Relaxed point defects in KGaO2 (Pbca)

Each is one defect in a periodic cell, named by the atoms that it adds and removes. Nearby atoms may have rearranged, and its site needn't be the most stable one. Unless it was free, the lattice is the bulk crystal's, which may come from another functional.

K in place of one O atom (Ga32K33O63, charge -1), loosely relaxed in r2SCAN:
128
Lattice="11.0153 0 0 0 11.0459 0 0 0 15.8149" pbc="T T T"
O 5.105 3.122 0.239
O 10.683 3.321 0.165
O 8.648 8.901 0.247
O 3.197 8.719 0.295
K 3.943 0.059 0.817
Ga 6.796 2.881 0.932
K 4.228 5.52 0.924
K 9.612 0.368 1.01
Ga 1.449 2.934 0.984
K 9.758 5.694 0.991
Ga 7.03 8.425 1.022
Ga 1.497 8.633 1.032
O 0.911 10.371 1.319
O 7.401 4.539 1.493
O 6.266 10.017 1.614
O 6.808 1.853 2.461
O 7.255 7.333 2.487
O 0.762 1.859 2.587
K 4.271 2.509 2.743
Ga 1.617 6.322 2.717
O 1.426 8.199 2.806
K 9.43 3.045 2.9
K 9.849 8.406 2.87
Ga 1.249 0.122 2.95
Ga 6.844 0.085 2.966
Ga 6.948 5.573 2.957
K 4.253 8.467 2.974
O 3.069 10.946 3.336
O 5.21 5.138 3.445
O 10.886 5.506 3.406
O 8.55 10.63 3.447
K 1.968 3.824 3.856
O 8.01 5.184 4.421
O 2.568 6.181 4.526
O 5.808 11.009 4.494
O 0.306 10.784 4.562
Ga 9.774 5.603 4.846
Ga 9.531 0.015 4.939
Ga 4.012 0.136 4.887
Ga 4.295 5.801 4.926
K 7.283 8.525 4.9
K 6.573 2.947 5.007
K 1.515 8.485 5.27
O 3.557 1.872 5.4
O 9.051 1.738 5.471
O 9.939 7.332 5.479
K 0.778 2.158 5.56
O 5.069 7.366 5.551
O 10.211 4.39 6.21
O 4.543 4.554 6.287
O 3.636 10.009 6.258
O 9.094 10.007 6.399
K 6.833 0.234 6.91
Ga 3.877 2.936 6.866
Ga 9.343 2.895 6.882
K 1.409 5.695 6.856
K 6.944 5.773 6.862
Ga 4.42 8.442 6.885
Ga 9.741 8.368 6.958
K 1.373 10.915 7.161
O 2.262 3.32 7.681
O 7.793 3.41 7.706
O 0.299 8.751 7.844
O 5.871 9.012 7.877
O 3.139 7.702 8.002
O 10.548 2.138 8.087
O 5.051 2.219 8.087
O 8.606 7.615 8.174
K 4.177 10.88 8.846
Ga 1.127 2.586 8.934
Ga 6.64 2.648 8.928
K 4.052 5.319 8.86
K 9.63 5.28 8.859
Ga 1.593 8.052 8.949
K 9.588 10.819 8.905
Ga 7.048 8.142 8.985
O 1.89 0.987 9.469
O 7.364 1.036 9.468
O 0.906 6.432 9.481
O 6.274 6.547 9.505
O 0.867 3.626 10.423
O 6.375 3.699 10.406
O 1.877 9.167 10.383
O 7.45 9.215 10.424
K 3.818 2.528 10.828
K 9.315 2.559 10.834
K 4.415 8.103 10.812
K 9.963 8.097 10.763
Ga 1.315 5.354 10.918
Ga 6.8 5.439 10.886
Ga 1.452 10.91 10.874
Ga 6.941 10.938 10.863
O 5.156 0.095 11.229
O 10.689 0.163 11.25
O 3.088 5.677 11.3
O 8.582 5.774 11.265
O 2.471 0.263 12.343
O 7.915 0.3 12.368
O 0.333 5.765 12.421
O 5.837 5.806 12.412
Ga 4.089 5.369 12.828
Ga 9.567 5.449 12.809
Ga 4.213 10.883 12.8
Ga 9.668 10.946 12.774
K 6.6 2.606 12.934
K 1.673 8.053 12.926
K 7.167 8.132 12.927
K 1.122 2.605 12.986
O 3.828 3.609 13.293
O 9.189 3.708 13.255
O 4.469 9.125 13.307
O 9.972 9.191 13.26
O 4.795 0.94 14.136
O 10.156 1.02 14.134
O 3.593 6.456 14.226
O 9.114 6.55 14.225
K 1.302 10.723 14.625
Ga 9.524 2.658 14.745
Ga 3.935 2.477 14.757
K 6.873 5.304 14.794
Ga 4.302 8.062 14.811
Ga 9.787 8.186 14.797
K 7.007 10.847 14.853
K 1.292 5.427 14.963
O 2.308 1.904 15.346
O 7.863 2.22 15.436
O 5.962 7.698 15.526
O 0.42 7.876 15.536

K in place of one O atom (Ga32K33O63, charge +2, atomic moments summing to 0.7 μB), loosely relaxed in r2SCAN:
128
Lattice="11.0153 0 0 0 11.0459 0 0 0 15.8149" pbc="T T T"
O 5.099 3.324 0.268
O 10.592 3.302 0.285
O 8.703 8.71 0.298
O 3.208 8.63 0.447
Ga 0.998 2.046 0.47
K 9.498 0.067 0.791
K 4.398 5.746 0.924
K 4.055 0.107 0.988
Ga 6.706 2.882 1.032
K 9.501 5.763 1
Ga 7.035 8.388 1.007
Ga 1.52 8.44 1.172
O 6.381 10.028 1.567
O 0.845 10.094 1.644
O 7.366 4.498 1.671
K 1.603 4.585 1.845
O 1.311 1.983 2.356
O 6.445 1.827 2.511
O 7.182 7.349 2.525
O 1.593 7.421 2.728
K 9.354 2.762 2.834
K 3.981 2.767 2.906
K 9.761 8.575 2.89
Ga 6.854 0.089 2.975
Ga 1.39 0.222 2.974
Ga 6.835 5.612 3.04
K 4.45 8.452 2.951
O 8.668 10.954 3.283
O 10.581 5.174 3.426
O 5.05 5.265 3.432
O 3.113 10.78 3.465
Ga 0.886 6.336 3.991
O 0.39 0.106 4.52
O 5.907 10.771 4.517
O 2.278 5.34 4.597
O 7.793 5.414 4.624
Ga 9.596 0.137 4.862
Ga 4.157 0.106 4.958
Ga 9.561 5.443 4.979
Ga 4.091 5.65 4.975
K 1.09 2.885 5.059
K 6.554 2.922 5.064
K 7.081 8.381 5.091
K 1.81 8.897 5.109
O 10.574 7.109 5.291
O 3.783 1.86 5.388
O 4.45 7.401 5.424
O 9.033 1.769 5.507
O 9.2 9.812 6.031
O 10.151 4.422 6.355
O 4.549 4.536 6.36
O 3.713 10.108 6.416
Ga 10.005 8.324 6.751
K 6.941 0.188 6.942
Ga 3.924 2.881 6.911
Ga 4.36 8.444 6.943
K 1.416 0.282 6.994
Ga 9.394 2.833 6.962
K 6.796 5.665 7.014
K 1.457 5.631 7.12
O 2.266 3.217 7.63
O 6.016 8.847 7.639
O 0.524 8.853 7.598
O 7.812 3.348 7.74
O 8.727 7.593 7.85
O 10.552 2.101 8.175
O 5.073 2.185 8.166
O 3.255 7.713 8.214
Ga 7.202 8.114 8.835
K 9.658 10.737 8.829
Ga 1.15 2.578 8.939
K 9.567 5.299 8.902
Ga 1.612 8.148 8.926
Ga 6.671 2.624 8.983
K 4.134 5.287 8.958
K 4.228 10.829 8.955
O 1.924 1.007 9.508
O 0.806 6.581 9.493
O 6.414 6.566 9.45
O 7.43 1.035 9.563
O 7.527 9.214 10.28
O 0.903 3.704 10.362
O 6.378 3.736 10.423
O 1.828 9.211 10.399
K 3.855 2.521 10.767
K 9.368 2.569 10.807
K 4.503 8.124 10.797
Ga 1.284 5.437 10.855
Ga 6.809 5.477 10.886
K 9.997 8.132 10.902
Ga 1.424 10.943 10.882
Ga 7.026 10.889 10.91
O 10.655 0.168 11.266
O 3.031 5.796 11.323
O 8.574 5.801 11.281
O 5.258 0.134 11.396
O 2.42 0.301 12.379
O 0.279 5.765 12.362
O 5.808 5.972 12.352
O 7.954 0.087 12.492
K 6.598 2.491 12.845
Ga 4.099 5.439 12.79
Ga 9.538 5.428 12.791
K 1.755 8 12.781
Ga 9.748 10.94 12.848
K 1.154 2.623 12.851
K 7.197 8.175 12.932
Ga 4.149 10.948 12.855
O 4.032 3.641 13.17
O 9.121 3.71 13.321
O 4.355 9.191 13.398
O 10.241 9.246 13.451
O 10.254 1.095 14.167
O 9.134 6.529 14.215
O 4.478 0.985 14.328
O 3.57 6.437 14.269
K 6.858 5.247 14.716
K 1.198 5.341 14.685
K 1.425 10.453 14.655
Ga 9.428 2.649 14.786
Ga 3.98 2.718 14.755
Ga 4.265 8.063 14.838
Ga 9.878 8.093 14.837
K 6.79 10.84 14.839
O 2.349 3.067 15.533
O 5.946 7.695 15.515
O 7.832 2.164 15.579
O 0.426 7.635 15.743

Ga in place of one O atom (Ga33K32O63, charge +1), loosely relaxed in r2SCAN:
128
Lattice="11.0153 0 0 0 11.0459 0 0 0 15.8149" pbc="T T T"
O 2.276 2.118 0.136
O 8.675 8.861 0.15
O 5.047 3.31 0.302
O 3.242 8.86 0.311
K 9.435 0.163 0.837
Ga 0.716 3.351 0.803
K 4.131 5.696 0.859
Ga 6.693 2.898 1.024
K 9.612 5.94 0.994
Ga 7.128 8.405 1.031
Ga 1.574 8.592 1.021
K 4.206 0.123 1.167
O 1.719 4.759 1.44
O 7.439 4.494 1.588
O 0.997 10.355 1.553
Ga 1.289 1.336 1.705
O 6.448 10.005 1.66
O 6.456 1.82 2.5
O 7.471 7.326 2.485
O 1.548 7.558 2.538
K 4.529 8.188 2.824
K 3.889 3.081 2.894
Ga 6.914 0.099 3.034
K 9.154 2.911 3.02
Ga 6.974 5.61 2.985
Ga 1.344 5.762 2.959
K 9.979 8.536 3.003
O 5.166 5.414 3.319
O 10.656 5.206 3.412
O 8.715 10.919 3.369
Ga 1.639 10.962 3.423
O 3.255 10.204 3.688
O 2.426 5.375 4.409
O 7.904 5.213 4.534
O 0.363 10.536 4.64
O 6.001 10.87 4.609
Ga 4.202 5.632 4.89
Ga 9.674 5.575 4.946
Ga 9.625 0.039 4.972
K 1.066 3.017 4.996
K 7.183 8.402 5.042
Ga 4.22 11.009 5.05
K 6.597 2.817 5.1
K 1.803 8.294 5.185
O 3.646 1.717 5.331
O 9.375 1.806 5.419
O 10.077 7.305 5.441
O 4.61 7.334 5.467
O 4.629 4.419 6.205
O 9.071 9.963 6.316
O 10.165 4.485 6.353
O 3.748 10.044 6.536
Ga 3.891 2.821 6.806
Ga 9.459 2.869 6.917
K 1.409 5.704 6.948
Ga 9.856 8.389 6.913
K 6.866 0.118 7.042
K 1.427 0.195 6.982
K 6.885 5.694 6.962
Ga 4.396 8.374 6.978
O 2.257 3.267 7.548
O 7.803 3.264 7.633
O 6.036 8.768 7.688
O 0.461 8.857 7.667
O 5.04 2.161 8.082
O 10.55 2.14 8.195
O 3.204 7.625 8.16
O 8.755 7.704 8.229
Ga 1.173 2.605 8.892
Ga 6.644 2.586 8.9
K 4.093 5.213 8.858
K 9.603 5.296 8.908
Ga 1.603 8.146 8.922
K 9.653 10.791 8.881
Ga 7.119 8.092 8.997
K 4.243 10.825 9.012
O 1.977 1.05 9.48
O 7.381 0.995 9.504
O 6.294 6.521 9.523
O 0.848 6.559 9.495
O 0.921 3.694 10.345
O 6.373 3.674 10.351
O 1.885 9.251 10.371
O 7.284 9.208 10.458
K 9.301 2.576 10.723
K 4.413 8.032 10.83
K 9.947 8.126 10.802
K 3.77 2.629 10.856
Ga 1.293 5.421 10.866
Ga 6.78 5.389 10.899
Ga 1.459 10.991 10.855
Ga 6.951 10.964 10.938
O 10.707 0.289 11.255
O 3.069 5.655 11.323
O 8.515 5.879 11.267
O 5.221 0.369 11.411
O 2.435 0.299 12.386
O 7.948 0.292 12.442
O 0.255 5.755 12.35
O 5.806 5.613 12.461
Ga 9.498 5.438 12.771
K 1.689 8.15 12.809
Ga 9.724 11.025 12.787
K 6.435 2.592 12.881
K 1.022 2.714 12.887
Ga 4.031 5.374 12.876
K 7.147 8.053 12.901
Ga 4.177 10.985 12.861
O 8.875 3.726 13.117
O 4.604 9.252 13.337
O 10.144 9.294 13.263
O 3.509 3.699 13.526
O 10.19 1.131 14.171
O 3.618 6.62 14.168
O 9.133 6.59 14.176
O 4.525 0.969 14.362
Ga 9.327 2.721 14.588
K 1.319 5.657 14.712
Ga 9.841 8.209 14.706
K 1.391 10.788 14.674
K 6.901 5.306 14.845
Ga 4.351 8.184 14.812
K 6.849 10.828 14.81
Ga 3.844 2.571 14.944
O 10.575 3.873 15.338
O 0.468 7.987 15.514
O 7.855 2.204 15.584
O 5.926 7.691 15.645

Ga in place of one O atom (Ga33K32O63, charge +3), loosely relaxed in r2SCAN:
128
Lattice="11.0153 0 0 0 11.0459 0 0 0 15.8149" pbc="T T T"
O 8.678 8.721 0.237
O 4.903 3.228 0.294
O 3.205 8.859 0.34
Ga 0.744 1.511 0.388
O 10.659 3.189 0.466
K 4.146 0.236 0.936
K 4.2 5.697 0.925
K 9.139 0.044 0.996
Ga 6.569 2.886 1.012
K 9.421 5.955 1.008
Ga 7.04 8.391 1.04
Ga 1.504 8.667 0.965
O 0.918 10.593 1.242
O 7.295 4.506 1.539
O 6.398 10.042 1.582
Ga 0.794 3.872 1.864
O 0.984 2.008 2.307
O 6.393 1.839 2.519
O 7.343 7.328 2.512
O 1.488 7.712 2.564
K 3.881 2.896 2.942
K 4.402 8.511 2.947
Ga 6.736 0.093 3.038
Ga 1.335 0.237 2.991
K 8.991 2.812 3.028
Ga 6.881 5.598 2.987
Ga 1.403 5.947 3.044
K 9.849 8.559 2.985
O 10.724 5.051 3.293
O 5.098 5.349 3.37
O 8.513 10.849 3.448
O 3.068 10.912 3.37
O 0.275 10.878 4.393
O 7.926 5.164 4.451
O 2.391 5.542 4.497
O 5.775 10.781 4.549
Ga 9.531 0.109 4.948
Ga 9.671 5.531 4.889
Ga 4.202 5.703 4.949
Ga 4.03 0.128 4.97
K 1.685 8.533 5.131
K 7.158 8.465 5.067
K 6.523 2.893 5.159
K 1.124 2.997 5.161
O 10.112 7.272 5.313
O 3.636 1.872 5.407
O 9.115 1.814 5.473
O 4.624 7.418 5.46
O 4.623 4.536 6.292
O 10.204 4.471 6.275
O 9.175 9.974 6.295
O 3.568 10.054 6.346
Ga 9.864 8.344 6.835
K 1.279 0.185 6.915
Ga 3.934 2.921 6.9
Ga 9.422 2.909 6.918
Ga 4.362 8.482 6.946
K 6.935 0.206 6.981
K 1.406 5.79 6.976
K 6.896 5.764 6.955
O 0.474 8.77 7.588
O 2.331 3.392 7.659
O 7.848 3.419 7.714
O 5.967 8.925 7.749
O 5.15 2.166 8.054
O 10.599 2.174 8.112
O 8.689 7.643 8.051
O 3.23 7.773 8.213
Ga 1.195 2.627 8.881
Ga 6.71 2.644 8.937
K 4.127 5.35 8.895
K 9.619 5.323 8.867
Ga 1.579 8.166 8.931
Ga 7.165 8.193 8.948
K 9.806 10.799 8.947
K 4.23 10.889 8.897
O 1.909 1.002 9.385
O 7.565 1.107 9.542
O 0.847 6.568 9.517
O 6.375 6.64 9.578
O 0.976 3.68 10.364
O 6.312 3.728 10.365
O 1.669 9.257 10.418
O 7.623 9.278 10.383
K 4.425 8.174 10.743
K 3.832 2.592 10.788
K 9.412 2.683 10.77
Ga 1.334 5.41 10.856
Ga 6.789 5.427 10.895
K 9.981 8.05 10.876
Ga 1.507 11.038 10.859
Ga 7.186 10.992 10.92
O 5.404 0.166 11.291
O 8.582 5.625 11.31
O 3.075 5.824 11.319
O 10.859 0.491 11.522
O 2.655 0.446 12.218
O 0.342 5.683 12.404
O 8.115 0.331 12.529
O 5.828 5.737 12.452
K 1.729 7.919 12.733
Ga 4.332 10.983 12.746
K 6.636 2.628 12.844
K 1.094 2.65 12.827
Ga 4.051 5.439 12.834
Ga 9.595 5.397 12.816
K 7.13 8.082 12.85
Ga 9.864 11.044 12.969
O 4.435 9.227 13.344
O 3.594 3.721 13.351
O 9.308 3.657 13.432
O 10.261 9.309 13.399
O 4.784 1.036 14.156
O 9.139 6.561 14.172
O 3.562 6.532 14.261
K 1.707 10.441 14.338
O 10.434 1.067 14.642
Ga 3.9 2.545 14.71
K 1.313 5.292 14.789
K 6.842 5.326 14.804
Ga 4.286 8.137 14.819
Ga 9.861 8.154 14.765
K 6.861 10.736 14.768
Ga 9.392 2.659 14.923
O 2.266 1.931 15.375
O 7.787 2.164 15.617
O 5.903 7.701 15.589
O 0.442 7.764 15.615

Ga in place of one O atom (Ga33K32O63, charge +5), loosely relaxed in r2SCAN:
128
Lattice="11.0153 0 0 0 11.0459 0 0 0 15.8149" pbc="T T T"
O 4.907 3.297 0.249
O 8.629 8.684 0.212
Ga 0.811 1.498 0.325
O 3.138 8.818 0.429
O 10.656 3.155 0.543
K 9.163 0.007 0.872
K 4.176 0.243 0.92
K 9.354 6.004 0.946
Ga 6.54 2.897 0.99
K 4.061 5.702 0.997
Ga 1.429 8.688 1.026
Ga 7.013 8.375 1.052
O 0.927 10.72 1.265
O 7.315 4.484 1.577
O 6.422 10.039 1.591
Ga 0.324 3.627 2.152
O 1.267 2.13 2.31
O 6.282 1.845 2.485
O 7.359 7.335 2.542
O 1.258 7.909 2.709
K 3.894 2.966 2.948
K 4.407 8.514 2.89
Ga 6.763 0.13 3.003
Ga 1.415 0.296 3.008
Ga 6.856 5.616 2.966
K 9.637 8.683 3.025
O 10.756 5 3.123
K 8.694 2.771 3.201
O 8.592 0.074 3.31
O 5.096 5.399 3.397
O 3.113 10.88 3.411
Ga 0.962 6.424 3.701
O 2.318 5.38 4.239
O 0.351 0.211 4.451
O 7.903 5.193 4.476
O 5.872 10.799 4.552
Ga 9.559 0.161 4.867
Ga 4.078 5.721 4.899
Ga 4.135 0.166 4.979
Ga 9.602 5.402 4.977
O 10.62 6.98 5.047
K 6.963 8.366 5.091
K 1.795 8.909 5.131
K 6.445 2.841 5.273
K 1.221 2.881 5.264
O 3.716 1.905 5.391
O 4.268 7.471 5.41
O 8.955 1.692 5.652
O 9.234 9.66 5.786
O 10.268 4.337 6.239
O 4.482 4.595 6.276
O 3.693 10.152 6.411
Ga 9.989 8.263 6.669
Ga 3.955 2.925 6.917
K 7.048 0.079 7.005
K 1.392 0.224 7.013
Ga 9.436 2.827 7.009
K 1.55 5.745 7
K 6.767 5.666 6.984
Ga 4.323 8.491 6.963
O 0.513 8.742 7.495
O 6.009 8.788 7.643
O 2.367 3.35 7.705
O 8.67 7.499 7.662
O 7.932 3.475 7.814
O 5.26 2.182 7.965
O 10.669 2.102 8.128
O 3.247 7.834 8.292
Ga 7.268 8.112 8.811
Ga 1.23 2.617 8.94
K 9.624 5.344 8.872
K 4.149 5.366 8.95
Ga 1.558 8.16 8.934
K 4.341 10.925 8.913
Ga 6.753 2.639 8.961
K 9.913 10.751 9.006
O 1.995 1.016 9.436
O 7.593 1.089 9.549
O 0.836 6.558 9.485
O 6.488 6.605 9.527
O 7.812 9.257 10.168
O 0.968 3.705 10.377
O 6.294 3.716 10.377
O 1.503 9.265 10.396
K 4.504 8.169 10.74
K 3.867 2.579 10.819
K 9.438 2.701 10.775
Ga 1.335 5.432 10.86
Ga 6.815 5.41 10.892
Ga 7.269 10.9 10.876
Ga 1.541 11.035 10.877
K 10.034 8.02 11.016
O 8.605 5.566 11.307
O 3.068 5.876 11.317
O 5.491 10.942 11.302
O 10.908 0.538 11.54
O 2.722 0.394 12.213
O 0.35 5.725 12.411
O 5.818 5.813 12.403
O 8.162 0.22 12.511
K 1.785 7.939 12.721
K 1.141 2.649 12.806
K 6.71 2.584 12.809
Ga 9.607 5.404 12.819
Ga 4.055 5.469 12.821
K 7.116 8.113 12.804
Ga 4.39 10.938 12.755
Ga 9.924 11.037 12.964
O 3.63 3.733 13.294
O 9.364 3.674 13.476
O 4.42 9.218 13.451
O 10.372 9.343 13.476
O 4.841 1.063 14.11
O 9.109 6.6 14.127
O 3.541 6.503 14.289
K 1.782 10.425 14.353
O 10.485 1.114 14.648
Ga 3.95 2.571 14.656
K 1.293 5.26 14.784
K 6.773 5.343 14.788
Ga 9.862 8.155 14.766
K 6.855 10.701 14.755
Ga 9.373 2.64 14.926
Ga 4.236 8.103 14.89
O 2.303 1.973 15.319
O 7.787 2.15 15.634
O 5.804 7.628 15.727
O 0.384 7.725 15.717

Ga in place of one O atom (Ga33K32O63, charge -1), loosely relaxed in r2SCAN:
128
Lattice="11.0153 0 0 0 11.0459 0 0 0 15.8149" pbc="T T T"
O 3.122 8.908 0.079
O 8.677 8.879 0.211
O 5.016 3.248 0.252
Ga 0.865 2.788 0.522
K 9.645 5.632 0.871
K 4.017 0.212 1
K 9.658 0.191 1.005
Ga 6.652 2.927 1.017
K 4.132 5.621 0.985
Ga 1.611 8.35 1.015
Ga 7.09 8.463 1.046
O 7.294 4.591 1.551
O 6.334 10.066 1.607
O 1.843 4.185 1.655
O 0.891 9.861 1.752
O 2.101 7.084 2.263
O 6.419 1.867 2.516
O 7.29 7.431 2.559
Ga 0.636 2.356 2.776
K 4.503 8.32 2.824
K 3.85 2.893 2.932
Ga 1.419 5.471 2.931
K 9.929 8.438 2.922
Ga 1.477 0.1 3.046
Ga 6.818 0.117 3.013
Ga 6.914 5.68 2.997
K 8.807 3.071 3.226
O 10.634 5.646 3.28
O 5.165 5.268 3.429
O 8.587 10.815 3.399
O 3.175 10.475 3.526
O 2.374 5.235 4.525
O 7.936 5.335 4.508
O 0.327 10.676 4.537
O 5.899 10.892 4.596
K 1.748 8.381 4.783
Ga 9.604 0.079 4.92
Ga 4.144 5.585 4.931
Ga 9.732 5.676 4.88
Ga 4.102 0.021 4.989
K 6.453 2.864 5.105
K 7.179 8.509 5.061
O 4.532 7.324 5.427
O 8.979 1.727 5.543
O 3.694 1.773 5.509
O 10.229 7.344 5.497
K 1.216 2.965 5.579
O 10.149 4.498 6.247
O 4.644 4.483 6.339
O 9.121 10.005 6.331
O 3.615 10.003 6.416
K 1.349 0.11 6.923
Ga 9.41 2.911 6.865
K 6.914 5.746 6.902
Ga 4.321 8.383 6.916
Ga 9.889 8.44 6.917
K 6.912 0.201 6.997
Ga 3.978 2.87 6.964
K 1.397 5.826 6.951
O 5.961 8.836 7.637
O 7.881 3.413 7.77
O 0.42 8.899 7.823
O 2.462 3.398 7.889
O 10.68 2.203 8.016
O 5.161 2.118 8.141
O 8.711 7.681 8.112
O 3.202 7.676 8.197
K 9.628 5.328 8.837
K 4.118 5.315 8.933
Ga 7.109 8.134 8.888
K 4.167 10.793 8.906
K 9.712 10.888 8.851
Ga 1.192 2.611 8.969
Ga 6.718 2.648 8.97
Ga 1.605 8.14 9.001
O 6.366 6.538 9.423
O 1.902 0.994 9.513
O 0.833 6.546 9.54
O 7.482 1.069 9.565
O 7.351 9.22 10.35
O 0.847 3.694 10.408
O 6.369 3.749 10.394
O 1.91 9.201 10.47
K 3.83 2.576 10.747
K 9.358 2.617 10.785
K 4.487 8.088 10.812
K 9.943 8.148 10.791
Ga 1.273 5.422 10.932
Ga 6.861 5.48 10.852
Ga 1.462 10.936 10.931
Ga 6.961 10.939 10.889
O 8.628 5.83 11.219
O 5.192 0.243 11.291
O 10.691 0.214 11.281
O 3.042 5.76 11.327
O 5.853 5.954 12.315
O 7.921 0.13 12.441
O 2.445 0.237 12.452
O 0.292 5.707 12.469
K 6.506 2.501 12.785
Ga 4.146 5.443 12.771
Ga 9.51 5.42 12.814
Ga 4.219 10.923 12.833
Ga 9.71 10.932 12.814
K 1.059 2.641 12.884
K 7.213 8.207 12.917
K 1.706 8.101 12.971
O 8.799 3.73 13.144
O 3.991 3.662 13.19
O 4.641 9.182 13.286
O 10.163 9.221 13.344
O 4.714 0.964 14.235
O 10.099 1.07 14.162
O 3.721 6.503 14.216
O 9.019 6.579 14.169
Ga 9.327 2.706 14.596
Ga 3.971 2.599 14.696
K 6.752 5.314 14.761
Ga 4.366 8.142 14.784
Ga 9.83 8.124 14.793
K 1.511 5.419 14.865
K 1.354 10.854 14.895
K 6.981 10.901 14.903
O 2.261 2.313 15.202
O 10.707 3.734 15.215
O 0.398 7.669 15.604
O 7.887 2.243 15.654
O 5.918 7.699 15.67

Ga in place of one O atom (Ga33K32O63, charge +2, atomic moments summing to 0.8 μB), loosely relaxed in r2SCAN:
128
Lattice="11.0153 0 0 0 11.0459 0 0 0 15.8149" pbc="T T T"
Ga 0.9 1.734 0.234
O 5.034 3.334 0.236
O 8.734 8.7 0.318
O 10.623 3.249 0.43
O 3.236 8.756 0.384
K 9.395 0.043 0.926
K 4.095 0.194 0.945
Ga 6.625 2.908 1.03
K 4.168 5.709 0.968
K 9.46 5.931 1
Ga 7.05 8.41 1.029
Ga 1.552 8.468 1.073
O 7.361 4.521 1.561
O 0.809 10.086 1.618
O 6.389 10.055 1.566
Ga 0.823 3.812 1.841
O 1.029 1.965 2.277
O 6.374 1.847 2.517
O 7.246 7.355 2.526
O 1.688 7.439 2.604
K 3.847 2.854 2.89
Ga 6.793 0.105 3
Ga 1.323 0.168 2.987
K 9.016 2.774 3.005
Ga 6.888 5.601 2.993
K 4.434 8.51 2.964
K 9.861 8.535 2.974
Ga 1.461 5.725 3.115
O 10.705 5.011 3.346
O 5.12 5.259 3.397
O 3.089 10.932 3.374
O 8.586 10.899 3.385
O 0.336 0.016 4.515
O 7.923 5.217 4.473
O 5.826 10.772 4.516
O 2.421 5.326 4.591
Ga 4.076 0.125 4.941
Ga 9.551 0.144 4.935
Ga 9.683 5.518 4.901
Ga 4.222 5.626 4.973
K 6.515 2.92 5.1
K 1.683 8.538 5.082
K 7.161 8.456 5.059
K 1.105 2.879 5.181
O 10.151 7.258 5.341
O 3.721 1.872 5.416
O 4.608 7.366 5.443
O 9.023 1.815 5.49
O 9.159 9.964 6.242
O 10.192 4.462 6.304
O 3.596 10.037 6.308
O 4.69 4.522 6.358
Ga 9.884 8.364 6.826
K 6.916 0.236 6.948
Ga 3.952 2.917 6.918
Ga 9.405 2.901 6.921
K 6.94 5.767 6.939
Ga 4.36 8.455 6.911
K 1.346 0.18 6.97
K 1.395 5.767 6.992
O 0.488 8.794 7.596
O 2.329 3.365 7.661
O 7.843 3.417 7.739
O 5.973 8.923 7.682
O 10.599 2.138 8.085
O 5.108 2.175 8.139
O 8.718 7.7 8.072
O 3.236 7.762 8.197
Ga 1.174 2.62 8.884
K 4.13 5.342 8.905
K 9.61 5.346 8.865
Ga 1.596 8.17 8.933
Ga 7.144 8.198 8.908
K 4.215 10.844 8.9
K 9.705 10.805 8.889
Ga 6.692 2.666 8.957
O 1.93 1.031 9.448
O 7.477 1.089 9.545
O 0.825 6.599 9.538
O 6.386 6.614 9.48
O 0.897 3.71 10.33
O 6.383 3.758 10.405
O 1.766 9.258 10.408
O 7.486 9.272 10.376
K 3.858 2.563 10.726
K 9.353 2.68 10.792
K 4.472 8.162 10.771
Ga 1.307 5.419 10.86
Ga 6.83 5.491 10.869
K 9.95 8.143 10.857
Ga 1.458 11.017 10.872
Ga 7.053 10.986 10.92
O 5.272 0.189 11.346
O 8.618 5.733 11.276
O 3.055 5.817 11.307
O 10.729 0.366 11.352
O 2.482 0.387 12.347
O 0.344 5.636 12.435
O 5.85 5.922 12.373
O 8.001 0.297 12.494
K 1.75 7.91 12.736
K 6.567 2.61 12.843
K 1.15 2.687 12.785
Ga 9.571 5.444 12.813
Ga 4.114 5.457 12.778
Ga 4.2 10.974 12.815
Ga 9.777 0.016 12.88
K 7.166 8.177 12.899
O 3.929 3.666 13.159
O 4.357 9.205 13.347
O 9.099 3.759 13.438
O 10.181 9.333 13.41
O 9.122 6.6 14.173
O 4.604 1.001 14.271
O 10.326 1.169 14.321
O 3.614 6.475 14.255
K 1.516 10.319 14.5
Ga 3.967 2.68 14.701
K 1.339 5.304 14.822
K 6.815 5.335 14.768
Ga 4.294 8.107 14.821
Ga 9.876 8.159 14.793
K 6.849 10.82 14.816
Ga 9.355 2.679 14.861
O 2.265 2.82 15.436
O 5.964 7.749 15.519
O 0.492 7.733 15.573
O 7.832 2.123 15.682
